Relaxed structures: amorphous Si0.6Al0.4N1.2 on 4H-SiC

The learned potential PET-MAD made the insulator by melting and quenching. DFT then relaxed each cell, the stacks only partly.

A periodic stack with two interfaces, and hydrogen caps where the channel is cut (Al24C120H24N80Si156), relaxed in r2SCAN:
404
Lattice="9.2284 5.328 0 -9.2284 5.328 0 0 0 46.6135" pbc="T T T"
Si 1.565 2.636 0.008
Si 0.076 5.391 0.021
Si 9.149 5.35 0.002
Si 1.543 8.018 0.023
Si -4.596 2.657 0.052
Si -6.156 5.345 0.054
C -3.051 7.109 0.541
C -3.028 1.809 0.596
C 0.011 1.798 0.645
C 1.572 4.443 0.605
C 4.609 4.44 0.599
C -7.721 4.467 0.624
C -4.568 4.452 0.602
C -1.473 4.466 0.619
C -0.014 7.156 0.611
C 3.087 1.785 0.682
C 7.647 4.465 0.651
C 3.092 7.121 0.68
Si -3.062 1.779 2.511
Si 0 1.78 2.525
Si 3.077 1.78 2.538
Si -4.603 4.442 2.513
Si -1.527 4.443 2.522
Si 1.549 4.439 2.508
Si 4.611 4.437 2.502
Si 7.682 4.439 2.521
Si -3.069 7.103 2.487
Si -0.007 7.117 2.507
Si 3.08 7.105 2.533
Si 1.527 9.771 2.513
C -1.538 0.888 3.142
C 1.538 0.888 3.142
C -6.152 3.552 3.142
C -3.076 3.552 3.142
C 0 3.552 3.142
C 3.076 3.552 3.142
C 6.152 3.552 3.142
C -4.614 6.216 3.142
C -1.538 6.216 3.142
C 1.538 6.216 3.142
C 4.614 6.216 3.142
C 0 8.88 3.142
Si -1.538 0.888 5.036
Si 1.538 0.888 5.036
Si -6.152 3.552 5.036
Si -3.076 3.552 5.036
Si 0 3.552 5.036
Si 3.076 3.552 5.036
Si 6.152 3.552 5.036
Si -4.614 6.216 5.036
Si -1.538 6.216 5.036
Si 1.538 6.216 5.036
Si 4.614 6.216 5.036
Si 0 8.88 5.036
C -3.076 1.776 5.666
C 0 1.776 5.666
C 3.076 1.776 5.666
C -7.69 4.44 5.666
C -4.614 4.44 5.666
C -1.538 4.44 5.666
C 1.538 4.44 5.666
C 4.614 4.44 5.666
C 7.69 4.44 5.666
C -3.076 7.104 5.666
C 0 7.104 5.666
C 3.076 7.104 5.666
Si -3.076 1.776 7.554
Si 0 1.776 7.554
Si 3.076 1.776 7.554
Si -7.69 4.44 7.554
Si -4.614 4.44 7.554
Si -1.538 4.44 7.554
Si 1.538 4.44 7.554
Si 4.614 4.44 7.554
Si 7.69 4.44 7.554
Si -3.076 7.104 7.554
Si 0 7.104 7.554
Si 3.076 7.104 7.554
C 0 0 8.178
C -4.614 2.664 8.178
C -1.538 2.664 8.178
C 1.538 2.664 8.178
C 4.614 2.664 8.178
C -6.152 5.328 8.178
C -3.076 5.328 8.178
C 0 5.328 8.178
C 3.076 5.328 8.178
C 6.152 5.328 8.178
C -1.538 7.992 8.178
C 1.538 7.992 8.178
Si 0 0 10.071
Si -4.614 2.664 10.071
Si -1.538 2.664 10.071
Si 1.538 2.664 10.071
Si 4.614 2.664 10.071
Si -6.152 5.328 10.071
Si -3.076 5.328 10.071
Si 0 5.328 10.071
Si 3.076 5.328 10.071
Si 6.152 5.328 10.071
Si -1.538 7.992 10.071
Si 1.538 7.992 10.071
C -3.076 1.776 10.702
C 0 1.776 10.702
C 3.076 1.776 10.702
C -7.69 4.44 10.702
C -4.614 4.44 10.702
C -1.538 4.44 10.702
C 1.538 4.44 10.702
C 4.614 4.44 10.702
C 7.69 4.44 10.702
C -3.076 7.104 10.702
C 0 7.104 10.702
C 3.076 7.104 10.702
H -3.076 1.776 11.772
H 0 1.776 11.772
H 3.076 1.776 11.772
H -7.69 4.44 11.772
H -4.614 4.44 11.772
H -1.538 4.44 11.772
H 1.538 4.44 11.772
H 4.614 4.44 11.772
H 7.69 4.44 11.772
H -3.076 7.104 11.772
H 0 7.104 11.772
H 3.076 7.104 11.772
H -3.076 1.776 15.632
H 0 1.776 15.632
H 3.076 1.776 15.632
H -7.69 4.44 15.632
H -4.614 4.44 15.632
H -1.538 4.44 15.632
H 1.538 4.44 15.632
H 4.614 4.44 15.632
H 7.69 4.44 15.632
H -3.076 7.104 15.632
H 0 7.104 15.632
H 3.076 7.104 15.632
C -3.076 1.776 16.702
C 0 1.776 16.702
C 3.076 1.776 16.702
C -7.69 4.44 16.702
C -4.614 4.44 16.702
C -1.538 4.44 16.702
C 1.538 4.44 16.702
C 4.614 4.44 16.702
C 7.69 4.44 16.702
C -3.076 7.104 16.702
C 0 7.104 16.702
C 3.076 7.104 16.702
Si 0 0 17.333
Si -4.614 2.664 17.333
Si -1.538 2.664 17.333
Si 1.538 2.664 17.333
Si 4.614 2.664 17.333
Si -6.152 5.328 17.333
Si -3.076 5.328 17.333
Si 0 5.328 17.333
Si 3.076 5.328 17.333
Si 6.152 5.328 17.333
Si -1.538 7.992 17.333
Si 1.538 7.992 17.333
C 0 0 19.227
C -4.614 2.664 19.227
C -1.538 2.664 19.227
C 1.538 2.664 19.227
C 4.614 2.664 19.227
C -6.152 5.328 19.227
C -3.076 5.328 19.227
C 0 5.328 19.227
C 3.076 5.328 19.227
C 6.152 5.328 19.227
C -1.538 7.992 19.227
C 1.538 7.992 19.227
Si -3.076 1.776 19.85
Si 0 1.776 19.85
Si 3.076 1.776 19.85
Si -7.69 4.44 19.85
Si -4.614 4.44 19.85
Si -1.538 4.44 19.85
Si 1.538 4.44 19.85
Si 4.614 4.44 19.85
Si 7.69 4.44 19.85
Si -3.076 7.104 19.85
Si 0 7.104 19.85
Si 3.076 7.104 19.85
C -3.076 1.776 21.738
C 0 1.776 21.738
C 3.076 1.776 21.738
C -7.69 4.44 21.738
C -4.614 4.44 21.738
C -1.538 4.44 21.738
C 1.538 4.44 21.738
C 4.614 4.44 21.738
C 7.69 4.44 21.738
C -3.076 7.104 21.738
C 0 7.104 21.738
C 3.076 7.104 21.738
Si -1.538 0.888 22.369
Si 1.538 0.888 22.369
Si -6.152 3.552 22.369
Si -3.076 3.552 22.369
Si 0 3.552 22.369
Si 3.076 3.552 22.369
Si 6.152 3.552 22.369
Si -4.614 6.216 22.369
Si -1.538 6.216 22.369
Si 1.538 6.216 22.369
Si 4.614 6.216 22.369
Si 0 8.88 22.369
C -1.538 0.888 24.262
C 1.538 0.888 24.262
C -6.152 3.552 24.262
C -3.076 3.552 24.262
C 0 3.552 24.262
C 3.076 3.552 24.262
C 6.152 3.552 24.262
C -4.614 6.216 24.262
C -1.538 6.216 24.262
C 1.538 6.216 24.262
C 4.614 6.216 24.262
C 0 8.88 24.262
Si -3.074 1.78 24.907
Si 0.004 1.768 24.92
Si 3.067 1.772 24.874
Si -7.698 4.447 24.923
Si -4.619 4.422 24.873
Si -1.536 4.427 24.884
Si 1.537 4.431 24.886
Si 4.609 4.446 24.868
Si -3.085 7.107 24.889
Si -0.006 7.1 24.925
Si 3.068 7.114 24.905
Si -1.533 9.758 24.9
C -4.631 4.382 26.726
C -1.539 4.41 26.746
C 4.579 4.462 26.723
C 0 1.752 26.83
C 1.544 4.409 26.765
C -7.712 4.468 26.823
C -6.179 7.086 26.752
C -3.129 7.097 26.786
C 3.031 7.136 26.8
C 6.155 7.095 26.814
C -1.546 9.736 26.778
C -0.026 7.077 26.864
Si 4.529 2.687 27.338
Si -3.107 5.271 27.319
Si 1.553 2.634 27.409
Si -6.115 5.319 27.404
Si 0.01 5.251 27.416
Si 6.133 5.308 27.356
Si 3.042 5.375 27.38
Si 4.603 7.946 27.443
Si -1.587 7.965 27.43
Si -1.53 2.641 27.48
Si 1.484 8.052 27.498
Si -0.038 10.626 27.536
N -3.097 5.083 29.02
N 4.364 2.99 29.082
N -0.076 4.999 29.134
N 6.168 5.194 29.063
N -5.767 5.401 29.061
N 2.952 5.461 29.112
N -1.329 2.501 29.22
N -1.948 7.814 29.214
N 4.515 8.015 29.218
N 1.464 8.184 29.212
N 1.681 2.765 29.264
N -0.189 10.531 29.273
Si 5.859 3.642 29.579
Si -4.506 4.389 29.63
Si 3.008 3.902 29.724
Al -1.61 5.769 29.676
Si 0.019 3.388 29.798
Al 2.836 7.175 29.872
Al 7.477 6.157 30
Si 0.779 9.458 30.205
Al -6.491 6.376 30.412
Si -1.713 7.926 30.955
N -7.417 5.042 31.207
Al 5.098 7.596 31.212
N -3.211 8.736 31.261
N -4.291 4.165 31.356
N -0.252 8.587 31.392
N 0.2 3.4 31.492
N 3.123 3.926 31.482
N -1.737 6.233 31.482
N 6.46 6.443 31.682
N 3.253 7.554 31.666
N -5.04 6.728 31.827
Al -3.422 5.571 32.048
Si 4.542 3.078 32.105
Al -6.14 4.15 32.136
Si 1.596 4.154 32.305
N 1.058 5.763 32.639
Si -0.648 5.853 32.894
Si -0.4 2.993 33.094
Al 2.273 7.074 33.107
Si -0.309 8.711 33.103
Si 6.988 5.905 33.262
N -1.626 9.66 33.506
N -1.288 4.416 33.607
N 1.316 8.739 33.62
N 1.268 3.161 33.669
Si -4.969 6.55 33.662
N -1.072 1.657 33.773
N 4.789 2.903 33.816
N -6.161 5.373 33.865
N -3.526 5.711 33.901
N -0.975 7.226 33.9
Al -2.607 8.326 34.308
Si -7.421 4.679 34.559
N 3.329 7.052 34.593
Si -2.572 4.652 34.848
N 6.066 5.903 34.943
Si 1.358 3.275 35.334
Si 4.874 7.163 35.33
N -3.231 3.151 35.355
Al -1.734 1.964 35.525
N 2.24 4.697 35.806
Al -0.855 6.852 35.799
Si 2.581 6.368 35.994
N -0.039 2.516 36.117
N -8.132 4.967 36.087
N -2.068 8.392 36.183
N 2.442 2.207 36.32
N -1.91 5.399 36.283
N 1.005 7.219 36.342
Al 6.212 4.809 36.519
Si 1.014 1.379 36.843
N 4.125 6.641 36.895
Si 0.841 8.795 36.893
Si 3.052 3.703 36.996
Al -3.359 7.51 37.188
N 4.793 3.723 37.3
N 6.883 6.481 37.624
Al -2.623 4.601 37.948
N -3.619 6.173 38.321
Si 5.216 6.836 38.276
N 2.423 4.238 38.449
N 0.407 1.125 38.452
N 0.722 8.921 38.522
N -3.996 3.22 38.586
Si -1.187 1.843 38.822
N -6.324 5.221 38.88
N -1.114 3.642 39.1
Al 4.137 4.161 39.15
Si -8.017 5.124 39.221
Al 0.849 4.322 39.32
Si -5.35 3.824 39.421
Si -4.9 6.32 39.426
Al 1.225 7.481 39.542
N 5.041 5.703 39.613
N 4.088 2.528 40.08
N 0.417 6.014 40.066
N 2.915 7.871 40.195
N -4.569 5.015 40.524
N -1.612 1.539 40.578
N -8.535 4.97 40.836
Al -1.622 3.505 41.072
N 1.509 3.859 41.105
Al 5.912 5.945 41.222
Al 2.818 2.699 41.342
Si -0.651 0.47 41.593
Si 0.76 5.303 41.585
Si 3.074 7.326 41.827
Si -4.559 4.358 41.981
Al -7.385 5.417 42.192
N -3.164 3.534 42.314
N -0.717 4.71 42.373
N 7.247 5.017 42.414
N 4.478 6.432 42.442
N -6.085 3.734 42.548
N 1.683 6.484 42.536
N -6.096 6.688 42.587
N 0.372 1.257 42.691
Si -0.955 4.705 44.034
Al -3.068 3.35 44.105
Si 7.372 4.682 44.105
Si 4.56 6.192 44.143
Si 1.627 6.366 44.249
Si 0.069 1.695 44.25
Si -6.162 6.891 44.266
Al -6.174 3.62 44.368
Al -3.094 7.097 44.435
N -1.248 2.954 44.73
N -2.646 5.254 44.731
N 5.953 5.431 44.834
N -1.811 8.345 44.776
N 1.564 2.3 44.916
N 0.255 5.492 44.895
N 3.095 5.568 44.851
N -4.749 7.697 44.865
N 1.646 7.941 44.933
N 4.65 7.928 44.884
N -6.142 5.311 44.965
N 8.71 5.537 44.954
Si -1.537 8.091 46.518
Si -1.46 2.715 46.6
Si 4.581 2.651 46.58
Si -2.987 5.31 46.579
Si 3.095 5.358 46.593
Si 6.116 5.356 46.587

A periodic stack with two interfaces, and hydrogen caps where the channel is cut (Al24C120H24N80Si156), relaxed in r2SCAN:
404
Lattice="9.2284 5.328 0 -9.2284 5.328 0 0 0 45.9171" pbc="T T T"
Si -6.149 5.274 0.045
Si -3.096 5.285 0.002
Si -0.039 5.283 0.012
Si 1.559 7.934 0.012
Si 1.519 2.635 0.067
Si 3.04 5.31 0.077
C 4.623 4.397 0.521
C -0.01 1.716 0.628
C -4.616 4.385 0.632
C -1.552 4.395 0.611
C -6.142 7.072 0.603
C -3.072 7.08 0.578
C 0.01 7.054 0.604
C 6.156 7.068 0.603
C -1.502 9.737 0.643
C 1.542 9.715 0.626
C 1.508 4.411 0.688
C 3.07 7.078 0.69
Si -0.01 1.758 2.518
Si -4.613 4.428 2.514
Si -1.541 4.432 2.516
Si 1.529 4.439 2.544
Si 4.621 4.425 2.474
Si -6.142 7.101 2.503
Si -3.079 7.104 2.485
Si 0.004 7.093 2.509
Si 3.075 7.104 2.542
Si 6.154 7.098 2.498
Si -1.53 9.766 2.51
Si 1.535 9.757 2.522
C -1.538 0.888 3.142
C 1.538 0.888 3.142
C -6.152 3.552 3.142
C -3.076 3.552 3.142
C 0 3.552 3.142
C 3.076 3.552 3.142
C 6.152 3.552 3.142
C -4.614 6.216 3.142
C -1.538 6.216 3.142
C 1.538 6.216 3.142
C 4.614 6.216 3.142
C 0 8.88 3.142
Si -1.538 0.888 5.036
Si 1.538 0.888 5.036
Si -6.152 3.552 5.036
Si -3.076 3.552 5.036
Si 0 3.552 5.036
Si 3.076 3.552 5.036
Si 6.152 3.552 5.036
Si -4.614 6.216 5.036
Si -1.538 6.216 5.036
Si 1.538 6.216 5.036
Si 4.614 6.216 5.036
Si 0 8.88 5.036
C -3.076 1.776 5.666
C 0 1.776 5.666
C 3.076 1.776 5.666
C -7.69 4.44 5.666
C -4.614 4.44 5.666
C -1.538 4.44 5.666
C 1.538 4.44 5.666
C 4.614 4.44 5.666
C 7.69 4.44 5.666
C -3.076 7.104 5.666
C 0 7.104 5.666
C 3.076 7.104 5.666
Si -3.076 1.776 7.554
Si 0 1.776 7.554
Si 3.076 1.776 7.554
Si -7.69 4.44 7.554
Si -4.614 4.44 7.554
Si -1.538 4.44 7.554
Si 1.538 4.44 7.554
Si 4.614 4.44 7.554
Si 7.69 4.44 7.554
Si -3.076 7.104 7.554
Si 0 7.104 7.554
Si 3.076 7.104 7.554
C 0 0 8.178
C -4.614 2.664 8.178
C -1.538 2.664 8.178
C 1.538 2.664 8.178
C 4.614 2.664 8.178
C -6.152 5.328 8.178
C -3.076 5.328 8.178
C 0 5.328 8.178
C 3.076 5.328 8.178
C 6.152 5.328 8.178
C -1.538 7.992 8.178
C 1.538 7.992 8.178
Si 0 0 10.071
Si -4.614 2.664 10.071
Si -1.538 2.664 10.071
Si 1.538 2.664 10.071
Si 4.614 2.664 10.071
Si -6.152 5.328 10.071
Si -3.076 5.328 10.071
Si 0 5.328 10.071
Si 3.076 5.328 10.071
Si 6.152 5.328 10.071
Si -1.538 7.992 10.071
Si 1.538 7.992 10.071
C -3.076 1.776 10.702
C 0 1.776 10.702
C 3.076 1.776 10.702
C -7.69 4.44 10.702
C -4.614 4.44 10.702
C -1.538 4.44 10.702
C 1.538 4.44 10.702
C 4.614 4.44 10.702
C 7.69 4.44 10.702
C -3.076 7.104 10.702
C 0 7.104 10.702
C 3.076 7.104 10.702
H -3.076 1.776 11.772
H 0 1.776 11.772
H 3.076 1.776 11.772
H -7.69 4.44 11.772
H -4.614 4.44 11.772
H -1.538 4.44 11.772
H 1.538 4.44 11.772
H 4.614 4.44 11.772
H 7.69 4.44 11.772
H -3.076 7.104 11.772
H 0 7.104 11.772
H 3.076 7.104 11.772
H -3.076 1.776 15.632
H 0 1.776 15.632
H 3.076 1.776 15.632
H -7.69 4.44 15.632
H -4.614 4.44 15.632
H -1.538 4.44 15.632
H 1.538 4.44 15.632
H 4.614 4.44 15.632
H 7.69 4.44 15.632
H -3.076 7.104 15.632
H 0 7.104 15.632
H 3.076 7.104 15.632
C -3.076 1.776 16.702
C 0 1.776 16.702
C 3.076 1.776 16.702
C -7.69 4.44 16.702
C -4.614 4.44 16.702
C -1.538 4.44 16.702
C 1.538 4.44 16.702
C 4.614 4.44 16.702
C 7.69 4.44 16.702
C -3.076 7.104 16.702
C 0 7.104 16.702
C 3.076 7.104 16.702
Si 0 0 17.333
Si -4.614 2.664 17.333
Si -1.538 2.664 17.333
Si 1.538 2.664 17.333
Si 4.614 2.664 17.333
Si -6.152 5.328 17.333
Si -3.076 5.328 17.333
Si 0 5.328 17.333
Si 3.076 5.328 17.333
Si 6.152 5.328 17.333
Si -1.538 7.992 17.333
Si 1.538 7.992 17.333
C 0 0 19.227
C -4.614 2.664 19.227
C -1.538 2.664 19.227
C 1.538 2.664 19.227
C 4.614 2.664 19.227
C -6.152 5.328 19.227
C -3.076 5.328 19.227
C 0 5.328 19.227
C 3.076 5.328 19.227
C 6.152 5.328 19.227
C -1.538 7.992 19.227
C 1.538 7.992 19.227
Si -3.076 1.776 19.85
Si 0 1.776 19.85
Si 3.076 1.776 19.85
Si -7.69 4.44 19.85
Si -4.614 4.44 19.85
Si -1.538 4.44 19.85
Si 1.538 4.44 19.85
Si 4.614 4.44 19.85
Si 7.69 4.44 19.85
Si -3.076 7.104 19.85
Si 0 7.104 19.85
Si 3.076 7.104 19.85
C -3.076 1.776 21.738
C 0 1.776 21.738
C 3.076 1.776 21.738
C -7.69 4.44 21.738
C -4.614 4.44 21.738
C -1.538 4.44 21.738
C 1.538 4.44 21.738
C 4.614 4.44 21.738
C 7.69 4.44 21.738
C -3.076 7.104 21.738
C 0 7.104 21.738
C 3.076 7.104 21.738
Si -1.538 0.888 22.369
Si 1.538 0.888 22.369
Si -6.152 3.552 22.369
Si -3.076 3.552 22.369
Si 0 3.552 22.369
Si 3.076 3.552 22.369
Si 6.152 3.552 22.369
Si -4.614 6.216 22.369
Si -1.538 6.216 22.369
Si 1.538 6.216 22.369
Si 4.614 6.216 22.369
Si 0 8.88 22.369
C -1.538 0.888 24.262
C 1.538 0.888 24.262
C -6.152 3.552 24.262
C -3.076 3.552 24.262
C 0 3.552 24.262
C 3.076 3.552 24.262
C 6.152 3.552 24.262
C -4.614 6.216 24.262
C -1.538 6.216 24.262
C 1.538 6.216 24.262
C 4.614 6.216 24.262
C 0 8.88 24.262
Si -0.005 1.784 24.88
Si 3.061 1.775 24.885
Si -7.701 4.446 24.912
Si -4.619 4.443 24.874
Si 1.543 4.44 24.928
Si -1.53 4.465 24.89
Si 4.611 4.45 24.872
Si -3.06 7.116 24.892
Si 0.006 7.109 24.919
Si 3.078 7.105 24.913
Si 6.15 7.098 24.873
Si -1.533 9.767 24.883
C -4.626 4.471 26.724
C 6.145 7.103 26.743
C -0.043 1.839 26.755
C 3.032 1.788 26.761
C -7.731 4.49 26.83
C -1.522 4.544 26.776
C 4.612 4.481 26.751
C 7.708 4.46 26.75
C 0.045 7.144 26.823
C 3.093 7.131 26.843
C -3.042 7.178 26.787
C 1.558 4.453 26.868
Si 4.585 2.694 27.281
Si -1.613 2.768 27.297
Si -3.099 5.403 27.342
Si -0.065 0.091 27.424
Si -4.572 2.71 27.395
Si -6.181 5.342 27.414
Si 6.182 5.314 27.386
Si 1.479 2.654 27.473
Si 3.116 5.346 27.462
Si 0.051 5.4 27.531
Si -1.455 8.055 27.489
Si 1.583 8.067 27.479
N 4.495 2.66 28.992
N -1.776 2.96 29.015
N -0.393 0.372 29.137
N -4.458 2.769 29.119
N 6.205 4.96 29.095
N -6.134 5.444 29.132
N -3.327 5.396 29.064
N 1.1 2.684 29.221
N -1.05 8.25 29.224
N 3.323 5.269 29.329
N 0.342 5.618 29.258
N 1.754 8.093 29.27
Si -0.511 2.055 29.65
Si -4.734 6.338 29.563
Si -3.166 3.764 29.688
Si 4.8 4.224 29.718
Si 7.754 4.54 29.88
Si 0.297 7.261 29.879
Al 3.388 7.25 29.916
Al 1.629 4.365 29.964
Al -6.854 4.404 30.506
N -4.833 6.465 31.23
N -0.579 2.217 31.341
Al 1.225 1.85 31.368
N 5.027 3.857 31.353
N -3.034 4.071 31.42
N 2.253 3.409 31.584
N 7.679 4.611 31.569
N 0.578 7.207 31.572
N 3.281 8.288 31.563
Si 3.87 2.695 31.783
N -7.661 5.441 31.878
Si -3.478 5.792 32.092
N -2.377 7.091 32.204
Si -2.684 8.841 32.249
Si -1.604 3.245 32.271
Si 1.998 7.505 32.485
Al -0.725 6.451 32.67
Al -4.407 3.337 32.81
N -0.696 4.563 32.83
N 2.72 6.094 33.127
Al 7.473 5.69 33.246
N -2.535 2.21 33.359
Al 2.541 4.218 33.393
N 3.823 2.643 33.463
Si -7.918 5.015 33.513
N -4.236 5.161 33.489
N 6.46 4.218 33.809
N 1.572 8.605 33.898
Si -5.126 6.43 34.271
N -0.094 0.407 34.411
Si -0.313 4.744 34.488
N -0.223 6.477 34.468
N -6.689 5.735 34.616
Si 3.457 6.51 34.64
N 4.311 8.044 34.646
Al 5.052 3.574 34.728
N 1.272 3.831 34.885
Al -3.007 2.912 35.129
N 3.837 4.896 35.161
Si 0.779 7.583 35.238
Al 1.19 1.758 35.273
Al -6.25 3.951 35.388
N -1.602 4.116 35.373
N -4.353 7.23 35.548
N 2.125 6.622 35.809
Si 2.337 4.868 36.045
Si -0.242 10.415 36.303
N 0.532 8.836 36.423
N 0.906 0.947 36.887
Si -1.973 4.608 36.926
N -3.05 3.063 37.117
N -6.053 4.304 37.229
N 7.509 5.297 37.173
Si -4.314 7.098 37.202
N 2.31 4.394 37.627
N -0.67 5.553 37.608
N -3.224 5.788 37.619
N 5.15 3.385 37.842
Si -6.99 5.778 37.87
N -5.845 7.022 38.036
Al -4.359 4.04 38.111
Al 1.647 8.591 38.071
Al -2.33 1.585 38.232
Si 6.615 4.221 38.292
Si 3.458 3.418 38.455
Si -1.773 6.522 38.535
Al 1.008 5.413 38.586
N 1.564 7.122 39.083
N -1.693 8.211 39.07
N -7.513 4.947 39.304
N 6.161 5.508 39.33
N -1.93 2.819 39.575
N -4.548 3.698 39.937
N 0.452 4.204 39.919
N -1.911 5.719 39.957
N 3.068 3.682 40.1
Si -1.178 4.21 40.201
Si -3.197 2.95 40.722
Al -5.912 4.679 40.747
Si 1.465 3.206 40.831
Al -8.62 5.332 40.822
Al 1.603 7.492 40.87
Si -1.411 8.169 40.876
Si 6.28 5.406 41.011
Al -3.091 5.838 41.284
N 7.885 4.6 41.425
Si 3.306 4.88 41.41
N 0.757 1.739 41.478
N -0.072 7.399 41.577
N 6.051 6.926 41.709
N -2.145 4.178 41.81
N -4.83 5.725 41.828
N 2.96 6.585 41.806
N -2.775 7.581 41.763
N 1.832 9.493 41.779
N 4.948 4.505 41.871
N 1.962 4.144 42.161
Si -3.92 8.383 42.638
Al 0.285 1.764 43.285
Al -0.093 7.087 43.346
Al -1.339 9.745 43.412
Si -7.455 4.345 43.47
Si -1.79 4.308 43.483
Si -4.719 5.846 43.484
Si 3.073 6.917 43.488
Al 6.091 6.965 43.504
Si 1.484 4.372 43.707
N -0.163 5.212 44.029
N -8.936 5.278 44.04
N -4.598 7.602 44.001
N -1.554 2.669 44.091
N 1.66 7.969 44.098
N -6.127 5.168 44.231
N -3.157 5.16 44.171
N 6.504 5.322 44.177
N 4.49 7.597 44.185
N -1.294 8.106 44.209
N 1.34 2.817 44.324
N 2.671 5.442 44.329
Si -4.61 7.929 45.779
Si -1.533 2.61 45.895
Si 6.219 5.277 45.851
Si 4.587 7.91 45.89
Si -1.511 7.984 45.87
Si 0.04 10.609 45.891
